Relaxed crystal structures

Na3O(NO2) (Amm2), relaxed in r2SCAN:
{"group": "Amm2", "cell": {"a": 4.839, "b": 6.228, "c": 6.419}, "sites": [["Na", "2b", 0.5, 0, 0], ["Na", "4d", 0, 0.2473, 0.2566], ["O", "2a", 0, 0, 0.0038], ["N", "2b", 0.5, 0, 0.4085], ["O", "4c", 0.2803, 0, 0.5122]]}

NaTaO3 (R3c), relaxed in PBEsol:
{"group": "R3c", "cell": {"a": 5.492, "c": 13.619}, "sites": [["Na", "6a", 0, 0, 0.268], ["Ta", "6a", 0, 0, 0.0124], ["O", "18b", 0.4383, 0.0025, 0.2564]]}

NaVO3 (Cc), relaxed in r2SCAN:
{"group": "Ia", "cell": {"a": 7.004, "b": 5.529, "c": 5.675, "beta": 89.42}, "sites": [["Na", "4a", 0.265, 0.4874, 0.075], ["V", "4a", 0.0066, -0.0077, 0.0842], ["O", "4a", 0.2545, 0.0532, -0.0047], ["O", "4a", 0.9741, 0.2036, 0.2899], ["O", "4a", 0.0348, 0.7399, 0.2401]]}

NaVO3 (Pm), relaxed in r2SCAN:
{"group": "Pm", "cell": {"a": 3.761, "b": 3.461, "c": 4.491, "beta": 88.31}, "sites": [["Na", "1a", 0.02, 0, 0.07], ["V", "1b", 0.5469, 0.5, 0.5391], ["O", "1b", 0.513, 0.5, 0.9052], ["O", "1b", -0.0096, 0.5, 0.4622], ["O", "1a", 0.4786, 0, 0.418]]}

NaVO3 (Ama2), relaxed in r2SCAN:
{"group": "Ama2", "cell": {"a": 6.012, "b": 8.198, "c": 5.994}, "sites": [["Na", "4a", 0, 0, 0], ["V", "4b", 0.25, 0.1024, 0.4952], ["O", "4a", 0, 0, 0.5942], ["O", "4b", 0.25, 0.1222, 0.2242], ["O", "4b", 0.25, 0.2863, 0.6015]]}

Na2TeO3 (Cm), relaxed in r2SCAN:
{"group": "Im", "cell": {"a": 3.69, "b": 10.054, "c": 4.801, "beta": 91.11}, "sites": [["Na", "4b", 0, 0.3378, 0.01], ["Te", "2a", 0.0555, 0, 0.0255], ["O", "2a", 0.0022, 0, 0.4153], ["O", "4b", 0.3733, 0.1484, 0.0118]]}

Na2TeO3 (Cc), relaxed in r2SCAN:
{"group": "Cc", "cell": {"a": 5.722, "b": 10.612, "c": 6.124, "beta": 106.18}, "sites": [["Na", "4a", 0.993, 0.4224, 0.23], ["Na", "4a", 1.0048, 0.7689, 0.2748], ["Te", "4a", -0.0039, 0.0968, 0.2973], ["O", "4a", 0.193, 0.2292, 0.4552], ["O", "4a", 0.7607, 0.0997, 0.4651], ["O", "4a", 0.2019, 0.9627, 0.4335]]}

Na2TeO3 (Cc), relaxed in r2SCAN:
{"group": "Cc", "cell": {"a": 10.715, "b": 4.805, "c": 7.374, "beta": 110.09}, "sites": [["Na", "4a", 0.338, -0.0031, 0.169], ["Na", "4a", 0.6621, 0.0028, 0.831], ["Te", "4a", 0, 0.0116, 0.0278], ["O", "4a", -0.0001, 0.4021, 0.0024], ["O", "4a", 0.1485, -0.0093, 0.2602], ["O", "4a", 0.8514, -0.0089, 0.1119]]}

Na2TeO3 (Cc), relaxed in r2SCAN:
{"group": "Cc", "cell": {"a": 4.825, "b": 15.182, "c": 4.823, "beta": 90.75}, "sites": [["Na", "4a", 0.49, 0.0789, 0.49], ["Na", "4a", 0.9928, 0.2523, 0.482], ["Te", "4a", 0.0104, 0.1025, 0.0109], ["O", "4a", 0.993, 0.2258, 0.9738], ["O", "4a", 0.9878, 0.0993, 0.4005], ["O", "4a", 0.3982, 0.0882, 0.9852]]}
